Relaxed structures from a DFT study of AlH3(N(CH3)3) adsorbed on Al-terminated RuAl(100) precovered with 14.9 Al per nm²

They can include metastable forms and reference structures, such as a clean host or a free molecule. Learned potentials proposed many of the starting structures, and made any amorphous part.

A slab (Al65C3H12NRu36), relaxed in rev-vdW-DF2 with the first 48 atoms held:
117
Lattice="10.7907 0 0 -4.1503 9.9606 0 0 0 30" pbc="T T F"
Al 0 0 6
Al 4.15 0.83 6
Al 8.3 1.66 6
Al 1.66 2.49 6
Al 5.81 3.32 6
Al -0.83 4.15 6
Al 3.32 4.98 6
Al 7.471 5.81 6
Al 0.83 6.64 6
Al 4.98 7.471 6
Al -1.66 8.3 6
Al 2.49 9.131 6
Ru 2.075 0.415 7.496
Ru 6.225 1.245 7.496
Ru -0.415 2.075 7.496
Ru 3.735 2.905 7.496
Ru 7.886 3.735 7.496
Ru 1.245 4.565 7.496
Ru 5.395 5.395 7.496
Ru -1.245 6.225 7.496
Ru 2.905 7.056 7.496
Ru 7.055 7.886 7.496
Ru 0.415 8.716 7.496
Ru 4.565 9.546 7.496
Al 0 0 8.993
Al 4.15 0.83 8.993
Al 8.3 1.66 8.993
Al 1.66 2.49 8.993
Al 5.81 3.32 8.993
Al -0.83 4.15 8.993
Al 3.32 4.98 8.993
Al 7.471 5.81 8.993
Al 0.83 6.64 8.993
Al 4.98 7.471 8.993
Al -1.66 8.3 8.993
Al 2.49 9.131 8.993
Ru 2.075 0.415 10.489
Ru 6.225 1.245 10.489
Ru -0.415 2.075 10.489
Ru 3.735 2.905 10.489
Ru 7.886 3.735 10.489
Ru 1.245 4.565 10.489
Ru 5.395 5.395 10.489
Ru -1.245 6.225 10.489
Ru 2.905 7.056 10.489
Ru 7.055 7.886 10.489
Ru 0.415 8.716 10.489
Ru 4.565 9.546 10.489
Al 4.123 0.852 11.948
Al 8.33 1.636 11.949
Al -0.8 4.131 11.947
Al -1.692 8.32 11.947
Al 1.663 2.495 11.992
Al 5.771 3.346 11.957
Al 3.321 4.985 12.005
Al 7.43 5.838 11.956
Al 0.873 6.615 11.958
Al 4.977 7.466 12.007
Al 2.531 9.104 11.959
Al 6.638 9.957 11.992
Ru 6.226 1.246 13.421
Ru 7.872 3.742 13.405
Ru -1.242 6.227 13.416
Ru 0.429 8.707 13.406
Ru 2.078 0.421 13.549
Ru -0.412 2.076 13.551
Ru 3.732 2.904 13.579
Ru 1.244 4.561 13.575
Ru 5.382 5.398 13.615
Ru 2.916 7.048 13.63
Ru 7.054 7.89 13.584
Ru 4.57 9.543 13.581
Al 4.215 0.768 14.748
Al 8.239 1.72 14.744
Al -0.913 4.185 14.741
Al -1.578 8.269 14.739
Al 5.874 3.273 14.783
Al 7.539 5.764 14.762
Al 0.762 6.681 14.782
Al 2.424 9.182 14.779
Al 0.011 0.021 14.896
Al 1.654 2.481 14.911
Al 3.3 4.951 14.917
Al 4.998 7.486 14.931
Al 2.281 0.277 16.563
Al -0.621 2.215 16.563
Al 0.935 4.659 16.646
Al 7.28 7.801 16.567
Al 4.382 9.735 16.617
Al 3.941 2.662 16.66
Al 5.589 5.291 16.65
Al -1.262 6.241 16.729
Al 2.734 7.206 16.666
Al 6.241 1.238 16.765
Al 7.869 3.75 16.794
Al 0.426 8.701 16.803
Al 0.04 0.063 18.017
Al 1.613 2.42 18.041
Al 3.211 4.845 17.991
Al 5.077 7.613 18.106
H -2.725 7.375 19.531
H 3.417 5.17 19.561
H 5.878 4.604 19.964
H 8.268 5.659 19.99
Al 5.239 6.057 20.256
C -2.614 6.683 20.378
H 6.676 8.826 20.846
H -1.7 6.947 20.94
N 6.983 6.773 21.248
H 4.254 6.386 21.484
C 6.799 8.164 21.715
H 7.291 4.848 22.061
H 5.896 8.219 22.336
H -3.116 8.495 22.3
C 7.161 5.878 22.414
H 6.267 5.929 23.05
H 8.047 6.183 22.998

A slab (Al65C3H12NRu36), relaxed in rev-vdW-DF2 with the first 48 atoms held:
117
Lattice="10.7907 0 0 -4.1503 9.9606 0 0 0 30" pbc="T T F"
Al 0 0 6
Al 4.15 0.83 6
Al 8.3 1.66 6
Al 1.66 2.49 6
Al 5.81 3.32 6
Al -0.83 4.15 6
Al 3.32 4.98 6
Al 7.471 5.81 6
Al 0.83 6.64 6
Al 4.98 7.471 6
Al -1.66 8.3 6
Al 2.49 9.131 6
Ru 2.075 0.415 7.496
Ru 6.225 1.245 7.496
Ru -0.415 2.075 7.496
Ru 3.735 2.905 7.496
Ru 7.886 3.735 7.496
Ru 1.245 4.565 7.496
Ru 5.395 5.395 7.496
Ru -1.245 6.225 7.496
Ru 2.905 7.056 7.496
Ru 7.055 7.886 7.496
Ru 0.415 8.716 7.496
Ru 4.565 9.546 7.496
Al 0 0 8.993
Al 4.15 0.83 8.993
Al 8.3 1.66 8.993
Al 1.66 2.49 8.993
Al 5.81 3.32 8.993
Al -0.83 4.15 8.993
Al 3.32 4.98 8.993
Al 7.471 5.81 8.993
Al 0.83 6.64 8.993
Al 4.98 7.471 8.993
Al -1.66 8.3 8.993
Al 2.49 9.131 8.993
Ru 2.075 0.415 10.489
Ru 6.225 1.245 10.489
Ru -0.415 2.075 10.489
Ru 3.735 2.905 10.489
Ru 7.886 3.735 10.489
Ru 1.245 4.565 10.489
Ru 5.395 5.395 10.489
Ru -1.245 6.225 10.489
Ru 2.905 7.056 10.489
Ru 7.055 7.886 10.489
Ru 0.415 8.716 10.489
Ru 4.565 9.546 10.489
Al 5.783 3.332 11.943
Al 7.435 5.835 11.946
Al 0.861 6.621 11.949
Al 10.786 0.003 12.004
Al 4.12 0.85 11.951
Al 8.342 1.63 11.96
Al 1.656 2.488 11.998
Al -0.794 4.125 11.952
Al 3.316 4.983 11.989
Al 4.978 7.477 11.996
Al -1.696 8.33 11.953
Al 2.528 9.108 11.96
Ru 6.238 1.242 13.421
Ru 7.888 3.733 13.411
Ru -1.259 6.233 13.4
Ru 0.409 8.716 13.421
Ru 5.394 5.386 13.542
Ru 2.072 0.418 13.588
Ru -0.408 2.077 13.601
Ru 3.737 2.91 13.556
Ru 1.254 4.568 13.572
Ru 2.9 7.05 13.581
Ru 7.051 7.893 13.589
Ru 4.576 9.534 13.632
Al 4.227 0.796 14.747
Al 8.236 1.713 14.779
Al 5.875 3.28 14.753
Al -0.9 4.219 14.751
Al 7.528 5.764 14.757
Al 0.731 6.677 14.751
Al -1.603 8.251 14.781
Al 2.414 9.169 14.771
Al 0.021 0.013 14.925
Al 1.682 2.506 14.914
Al 3.333 4.968 14.911
Al 4.979 7.418 14.875
Al 2.346 0.317 16.636
Al -0.587 2.272 16.601
Al 3.968 2.741 16.615
Al 1.023 4.705 16.588
Al 5.602 5.23 16.625
Al 2.611 7.143 16.588
Al 7.161 7.755 16.624
Al 4.418 9.596 16.61
Al 6.262 1.21 16.76
Al 7.88 3.728 16.771
Al -1.304 6.24 16.843
Al 0.401 8.704 16.77
Al 3.287 4.922 18.045
Al 0.104 0.15 18.066
Al 1.699 2.547 18.078
Al 4.664 7.266 18.261
H 6.024 7.322 19.23
H 8.5 1.837 19.369
H 4.04 8.393 19.619
H 7.134 0.755 19.768
Al 5.579 8.985 20.126
C 7.898 1.422 20.191
H 7.402 2.25 20.727
H -0.377 1.956 20.821
N 8.77 0.655 21.107
H 6.193 8.379 21.479
C 9.825 1.54 21.651
H 3.037 9.399 21.796
C 7.957 0.102 22.212
H 9.375 2.366 22.227
H -0.303 0.956 22.304
H 7.469 0.917 22.774
H 4.452 9.484 22.884

A slab (Al65C3H12NRu36), relaxed in rev-vdW-DF2 with the first 48 atoms held:
117
Lattice="10.7907 0 0 -4.1503 9.9606 0 0 0 30" pbc="T T F"
Al 0 0 6
Al 4.15 0.83 6
Al 8.3 1.66 6
Al 1.66 2.49 6
Al 5.81 3.32 6
Al -0.83 4.15 6
Al 3.32 4.98 6
Al 7.471 5.81 6
Al 0.83 6.64 6
Al 4.98 7.471 6
Al -1.66 8.3 6
Al 2.49 9.131 6
Ru 2.075 0.415 7.496
Ru 6.225 1.245 7.496
Ru -0.415 2.075 7.496
Ru 3.735 2.905 7.496
Ru 7.886 3.735 7.496
Ru 1.245 4.565 7.496
Ru 5.395 5.395 7.496
Ru -1.245 6.225 7.496
Ru 2.905 7.056 7.496
Ru 7.055 7.886 7.496
Ru 0.415 8.716 7.496
Ru 4.565 9.546 7.496
Al 0 0 8.993
Al 4.15 0.83 8.993
Al 8.3 1.66 8.993
Al 1.66 2.49 8.993
Al 5.81 3.32 8.993
Al -0.83 4.15 8.993
Al 3.32 4.98 8.993
Al 7.471 5.81 8.993
Al 0.83 6.64 8.993
Al 4.98 7.471 8.993
Al -1.66 8.3 8.993
Al 2.49 9.131 8.993
Ru 2.075 0.415 10.489
Ru 6.225 1.245 10.489
Ru -0.415 2.075 10.489
Ru 3.735 2.905 10.489
Ru 7.886 3.735 10.489
Ru 1.245 4.565 10.489
Ru 5.395 5.395 10.489
Ru -1.245 6.225 10.489
Ru 2.905 7.056 10.489
Ru 7.055 7.886 10.489
Ru 0.415 8.716 10.489
Ru 4.565 9.546 10.489
Al 4.126 0.844 11.938
Al 5.774 3.336 11.94
Al 7.449 5.843 11.946
Al -1.693 8.314 11.949
Al 8.334 1.635 11.953
Al 1.654 2.5 11.99
Al -0.797 4.134 11.955
Al 3.303 4.983 11.998
Al 0.872 6.61 11.964
Al 4.972 7.492 12.002
Al 2.538 9.102 11.966
Al 6.631 9.954 11.999
Ru 6.224 1.253 13.418
Ru 7.859 3.748 13.408
Ru -1.25 6.228 13.429
Ru 0.434 8.706 13.407
Ru 2.074 0.413 13.537
Ru 5.387 5.41 13.499
Ru -0.411 2.078 13.566
Ru 3.735 2.891 13.551
Ru 1.252 4.564 13.614
Ru 7.053 7.881 13.615
Ru 4.572 9.549 13.619
Ru 2.928 7.035 13.665
Al 4.212 0.766 14.737
Al 8.221 1.742 14.745
Al -0.935 4.188 14.741
Al 5.849 3.32 14.767
Al 7.497 5.75 14.778
Al 0.754 6.689 14.785
Al -1.569 8.274 14.75
Al 2.416 9.186 14.78
Al 0.03 0.02 14.915
Al 1.664 2.465 14.896
Al 3.38 4.918 14.916
Al 5.016 7.451 14.933
Al 2.326 0.251 16.618
Al -0.64 2.216 16.57
Al 3.91 2.667 16.556
Al 0.928 4.638 16.577
Al 2.794 7.109 16.601
Al 7.346 7.774 16.623
Al 4.375 9.787 16.564
Al 6.204 1.235 16.78
Al 7.835 3.743 16.835
Al 5.533 5.248 16.8
Al -1.258 6.213 16.755
Al 0.47 8.67 16.821
Al 0.051 0.087 18.038
Al 1.626 2.434 18.04
Al 5.125 7.778 18.04
Al 3.097 4.712 18.074
H 4.809 4.888 18.517
H 2.851 5.534 19.645
H 2.582 9.011 19.551
H 1.42 7.695 19.884
Al 4.252 6.453 20.04
C 2.079 8.443 20.347
H 1.475 9.133 20.96
H 4.503 9.323 20.977
H 5.032 5.685 21.213
N 3.093 7.758 21.189
H 1.746 6.252 21.808
C 4.006 8.765 21.783
C 2.414 6.996 22.262
H 4.766 8.254 22.389
H 3.439 9.467 22.418
H 3.165 6.479 22.872
H 1.822 7.676 22.898

A slab (Al65C3H12NRu36), relaxed in rev-vdW-DF2 with the first 48 atoms held:
117
Lattice="10.7907 0 0 -4.1503 9.9606 0 0 0 30" pbc="T T F"
Al 0 0 6
Al 4.15 0.83 6
Al 8.3 1.66 6
Al 1.66 2.49 6
Al 5.81 3.32 6
Al -0.83 4.15 6
Al 3.32 4.98 6
Al 7.471 5.81 6
Al 0.83 6.64 6
Al 4.98 7.471 6
Al -1.66 8.3 6
Al 2.49 9.131 6
Ru 2.075 0.415 7.496
Ru 6.225 1.245 7.496
Ru -0.415 2.075 7.496
Ru 3.735 2.905 7.496
Ru 7.886 3.735 7.496
Ru 1.245 4.565 7.496
Ru 5.395 5.395 7.496
Ru -1.245 6.225 7.496
Ru 2.905 7.056 7.496
Ru 7.055 7.886 7.496
Ru 0.415 8.716 7.496
Ru 4.565 9.546 7.496
Al 0 0 8.993
Al 4.15 0.83 8.993
Al 8.3 1.66 8.993
Al 1.66 2.49 8.993
Al 5.81 3.32 8.993
Al -0.83 4.15 8.993
Al 3.32 4.98 8.993
Al 7.471 5.81 8.993
Al 0.83 6.64 8.993
Al 4.98 7.471 8.993
Al -1.66 8.3 8.993
Al 2.49 9.131 8.993
Ru 2.075 0.415 10.489
Ru 6.225 1.245 10.489
Ru -0.415 2.075 10.489
Ru 3.735 2.905 10.489
Ru 7.886 3.735 10.489
Ru 1.245 4.565 10.489
Ru 5.395 5.395 10.489
Ru -1.245 6.225 10.489
Ru 2.905 7.056 10.489
Ru 7.055 7.886 10.489
Ru 0.415 8.716 10.489
Ru 4.565 9.546 10.489
Al 8.327 1.623 11.93
Al -0.787 4.145 11.935
Al 2.519 9.111 11.949
Al 4.124 0.852 11.954
Al 1.675 2.495 11.993
Al 5.746 3.346 11.962
Al 3.327 4.969 12.007
Al 7.43 5.855 11.958
Al 0.858 6.617 11.952
Al 4.987 7.467 12.003
Al -1.69 8.313 11.952
Al 6.642 9.952 11.986
Ru 7.878 3.737 13.333
Ru 6.225 1.255 13.43
Ru 0.431 8.693 13.428
Ru 2.073 0.422 13.546
Ru -0.418 2.088 13.544
Ru -1.241 6.22 13.454
Ru 1.242 4.564 13.558
Ru 2.921 7.038 13.566
Ru 7.049 7.882 13.606
Ru 4.564 9.559 13.559
Ru 3.734 2.91 13.657
Ru 5.381 5.4 13.669
Al 4.212 0.746 14.738
Al 8.24 1.735 14.726
Al -0.92 4.172 14.735
Al -1.589 8.277 14.74
Al 5.927 3.282 14.793
Al 7.549 5.725 14.765
Al 0.807 6.663 14.8
Al 2.443 9.153 14.754
Al 0.002 0.028 14.87
Al 1.619 2.49 14.909
Al 3.258 4.986 14.945
Al 4.949 7.54 14.926
Al -0.624 2.188 16.545
Al 7.228 7.809 16.534
Al 2.268 0.273 16.573
Al 6.209 1.233 16.637
Al 3.874 2.651 16.555
Al 5.544 5.434 16.566
Al 4.369 9.754 16.602
Al -1.301 6.28 16.652
Al 7.874 3.744 16.755
Al 0.808 4.675 16.769
Al 2.725 7.225 16.815
Al 0.42 8.706 16.759
Al 0.023 0.029 18.037
Al 3.163 4.786 17.969
Al 1.599 2.407 18.06
Al 5.048 7.677 18.165
H 7.614 3.747 18.448
Al 5.838 4.144 18.855
H 5.494 2.647 19.33
H 4.017 4.713 19.396
H -2.296 5.52 19.703
H 7.258 6.81 19.812
C 7.711 5.957 20.337
N 6.668 4.933 20.613
H 8.071 3.345 20.685
H 5.156 6.376 20.956
C 7.298 3.79 21.325
H 8.155 6.302 21.287
H 6.538 3.031 21.545
C 5.62 5.529 21.481
H 4.853 4.775 21.699
H 7.757 4.146 22.263
H 6.073 5.88 22.424

A slab (Al65C3H12NRu36), relaxed in rev-vdW-DF2 with the first 48 atoms held:
117
Lattice="10.7907 0 0 -4.1503 9.9606 0 0 0 30" pbc="T T F"
Al 0 0 6
Al 4.15 0.83 6
Al 8.3 1.66 6
Al 1.66 2.49 6
Al 5.81 3.32 6
Al -0.83 4.15 6
Al 3.32 4.98 6
Al 7.471 5.81 6
Al 0.83 6.64 6
Al 4.98 7.471 6
Al -1.66 8.3 6
Al 2.49 9.131 6
Ru 2.075 0.415 7.496
Ru 6.225 1.245 7.496
Ru -0.415 2.075 7.496
Ru 3.735 2.905 7.496
Ru 7.886 3.735 7.496
Ru 1.245 4.565 7.496
Ru 5.395 5.395 7.496
Ru -1.245 6.225 7.496
Ru 2.905 7.056 7.496
Ru 7.055 7.886 7.496
Ru 0.415 8.716 7.496
Ru 4.565 9.546 7.496
Al 0 0 8.993
Al 4.15 0.83 8.993
Al 8.3 1.66 8.993
Al 1.66 2.49 8.993
Al 5.81 3.32 8.993
Al -0.83 4.15 8.993
Al 3.32 4.98 8.993
Al 7.471 5.81 8.993
Al 0.83 6.64 8.993
Al 4.98 7.471 8.993
Al -1.66 8.3 8.993
Al 2.49 9.131 8.993
Ru 2.075 0.415 10.489
Ru 6.225 1.245 10.489
Ru -0.415 2.075 10.489
Ru 3.735 2.905 10.489
Ru 7.886 3.735 10.489
Ru 1.245 4.565 10.489
Ru 5.395 5.395 10.489
Ru -1.245 6.225 10.489
Ru 2.905 7.056 10.489
Ru 7.055 7.886 10.489
Ru 0.415 8.716 10.489
Ru 4.565 9.546 10.489
Al 8.331 1.641 11.947
Al 7.438 5.83 11.947
Al -1.687 8.322 11.948
Al 2.52 9.107 11.949
Al 0.003 0.004 11.992
Al 4.11 0.856 11.957
Al 1.661 2.495 12.005
Al 5.77 3.347 11.956
Al -0.787 4.125 11.958
Al 3.317 4.975 12.007
Al 0.871 6.614 11.959
Al 4.978 7.467 11.992
Ru 6.211 1.251 13.405
Ru 7.889 3.736 13.416
Ru -1.232 6.216 13.406
Ru 0.415 8.717 13.421
Ru 7.058 7.891 13.549
Ru 2.072 0.413 13.579
Ru -0.416 2.071 13.575
Ru 3.722 2.908 13.616
Ru 1.256 4.558 13.63
Ru 5.394 5.4 13.584
Ru 2.91 7.053 13.581
Ru 4.568 9.546 13.551
Al 8.217 1.695 14.741
Al 7.552 5.779 14.739
Al -1.595 8.239 14.748
Al 2.428 9.19 14.745
Al 4.214 0.783 14.783
Al 5.879 3.274 14.762
Al -0.898 4.191 14.782
Al 0.764 6.691 14.779
Al 1.639 2.461 14.918
Al 3.337 4.996 14.93
Al 4.991 7.492 14.896
Al 6.634 9.951 14.911
Al -0.726 2.168 16.645
Al 3.928 2.801 16.649
Al 5.619 5.311 16.568
Al 2.722 7.245 16.617
Al 7.261 7.747 16.562
Al 4.359 9.685 16.563
Al 2.28 0.171 16.66
Al 7.868 3.751 16.73
Al 1.074 4.716 16.666
Al 6.209 1.261 16.795
Al -1.235 6.211 16.803
Al 0.431 8.708 16.765
Al 1.548 2.354 17.991
Al 5.02 7.533 18.018
Al 6.593 9.89 18.041
Al 3.417 5.122 18.108
H 1.749 2.68 19.561
H 6.395 4.899 19.552
H 4.206 2.112 19.976
H 6.594 3.177 19.992
Al 3.569 3.568 20.261
C 6.505 4.197 20.391
H 4.993 6.333 20.871
H 7.418 4.453 20.957
N 5.31 4.28 21.26
H 2.579 3.9 21.484
C 5.122 5.667 21.736
H 5.623 2.35 22.059
H 5.999 5.999 22.319
C 5.488 3.377 22.42
H 4.222 5.715 22.361
H 6.372 3.68 23.008
H 4.593 3.421 23.054

A slab (Al64Ru36), relaxed in rev-vdW-DF2 with the first 48 atoms held:
100
Lattice="10.7907 0 0 -4.1503 9.9606 0 0 0 30" pbc="T T F"
Al 0 0 6
Al 4.15 0.83 6
Al 8.3 1.66 6
Al 1.66 2.49 6
Al 5.81 3.32 6
Al -0.83 4.15 6
Al 3.32 4.98 6
Al 7.471 5.81 6
Al 0.83 6.64 6
Al 4.98 7.471 6
Al -1.66 8.3 6
Al 2.49 9.131 6
Ru 2.075 0.415 7.496
Ru 6.225 1.245 7.496
Ru -0.415 2.075 7.496
Ru 3.735 2.905 7.496
Ru 7.886 3.735 7.496
Ru 1.245 4.565 7.496
Ru 5.395 5.395 7.496
Ru -1.245 6.225 7.496
Ru 2.905 7.056 7.496
Ru 7.055 7.886 7.496
Ru 0.415 8.716 7.496
Ru 4.565 9.546 7.496
Al 0 0 8.993
Al 4.15 0.83 8.993
Al 8.3 1.66 8.993
Al 1.66 2.49 8.993
Al 5.81 3.32 8.993
Al -0.83 4.15 8.993
Al 3.32 4.98 8.993
Al 7.471 5.81 8.993
Al 0.83 6.64 8.993
Al 4.98 7.471 8.993
Al -1.66 8.3 8.993
Al 2.49 9.131 8.993
Ru 2.075 0.415 10.489
Ru 6.225 1.245 10.489
Ru -0.415 2.075 10.489
Ru 3.735 2.905 10.489
Ru 7.886 3.735 10.489
Ru 1.245 4.565 10.489
Ru 5.395 5.395 10.489
Ru -1.245 6.225 10.489
Ru 2.905 7.056 10.489
Ru 7.055 7.886 10.489
Ru 0.415 8.716 10.489
Ru 4.565 9.546 10.489
Al -0.001 0 11.992
Al 4.124 0.849 11.955
Al 8.327 1.642 11.955
Al 1.661 2.491 11.992
Al 5.784 3.337 11.955
Al -0.803 4.133 11.956
Al 3.319 4.979 11.992
Al 7.444 5.829 11.955
Al 0.856 6.622 11.956
Al 4.981 7.472 11.992
Al -1.687 8.318 11.955
Al 2.517 9.114 11.955
Ru 6.225 1.245 13.434
Ru 7.885 3.736 13.433
Ru -1.245 6.226 13.434
Ru 0.416 8.715 13.433
Ru 2.07 0.419 13.561
Ru -0.409 2.072 13.562
Ru 3.729 2.909 13.568
Ru 1.251 4.561 13.568
Ru 5.388 5.4 13.559
Ru 2.913 7.051 13.56
Ru 7.05 7.89 13.566
Ru 4.571 9.542 13.567
Al 4.205 0.792 14.77
Al 8.246 1.698 14.77
Al 5.866 3.287 14.771
Al -0.886 4.186 14.77
Al 7.522 5.773 14.77
Al 0.777 6.679 14.77
Al -1.605 8.265 14.769
Al 2.435 9.164 14.77
Al 0.002 0.002 14.911
Al 1.659 2.488 14.912
Al 3.322 4.982 14.916
Al 4.98 7.469 14.916
Al 3.941 2.766 16.649
Al 1.038 4.702 16.649
Al 7.264 7.75 16.649
Al 4.361 9.685 16.648
Al 2.281 0.277 16.655
Al -0.62 2.211 16.653
Al 5.603 5.258 16.668
Al 2.699 7.193 16.666
Al 6.226 1.245 16.774
Al 7.887 3.735 16.782
Al -1.245 6.226 16.774
Al 0.415 8.715 16.782
Al 10.79 -0.001 18.128
Al 1.661 2.49 18.126
Al 3.316 4.973 18.13
Al 4.986 7.48 18.129
